Relaxed crystal structures

CoPSe (Pbca), relaxed in r2SCAN:
{"group": "Pbca", "cell": {"a": 5.575, "b": 5.658, "c": 11.186}, "sites": [["Co", "8c", 0.0134, 0.1786, 0.1199], ["P", "8c", 0.1262, 0.6809, 0.5649], ["Se", "8c", 0.1183, 0.0702, 0.3236]]}

CoAsP (P21/c), relaxed in r2SCAN:
{"group": "P2_1/c", "cell": {"a": 5.711, "b": 5.676, "c": 5.743, "beta": 114.62}, "sites": [["Co", "4e", 0.2832, 0.0095, 0.2904], ["P", "4e", 0.346, 0.3663, 0.1737], ["As", "4e", 0.1568, 0.6275, 0.3619]]}

CoIrP4 (P21), relaxed in r2SCAN:
{"group": "P2_1", "cell": {"a": 5.66, "b": 5.683, "c": 5.742, "beta": 112.79}, "sites": [["Co", "2a", 0.2751, 0, 0.0415], ["Ir", "2a", 0.7303, -0.0035, 0.4607], ["P", "2a", 0.3384, 0.3683, 0.9407], ["P", "2a", 0.6676, 0.6183, 0.5711], ["P", "2a", 0.1481, 0.6251, 0.1076], ["P", "2a", 0.8308, 0.3813, 0.368]]}

Co2AsP3 (P21), relaxed in r2SCAN:
{"group": "P2_1", "cell": {"a": 5.617, "b": 5.603, "c": 5.664, "beta": 114.49}, "sites": [["Co", "2a", 0.2816, 0.007, 0.0362], ["Co", "2a", 0.7265, 0.9958, 0.4585], ["P", "2a", 0.3444, 0.3655, 0.926], ["P", "2a", 0.6591, 0.6273, 0.5714], ["As", "2a", 0.1569, 0.629, 0.1145], ["P", "2a", 0.8423, 0.3757, 0.3862]]}

CoSbS (Pmn21), relaxed in r2SCAN:
{"group": "Pmn2_1", "cell": {"a": 3.625, "b": 4.845, "c": 5.82}, "sites": [["Co", "2a", 0, 0.2198, 0], ["Sb", "2a", 0, 0.4639, 0.3735], ["S", "2a", 0, 0.0434, 0.6351]]}

CoAsP (Pbca), relaxed in r2SCAN:
{"group": "Pbca", "cell": {"a": 5.678, "b": 5.695, "c": 10.397}, "sites": [["Co", "8c", 1.0057, 0.1177, 0.1082], ["P", "8c", 0.1396, 0.7378, 0.5743], ["As", "8c", 0.1206, 0.0028, 0.3246]]}
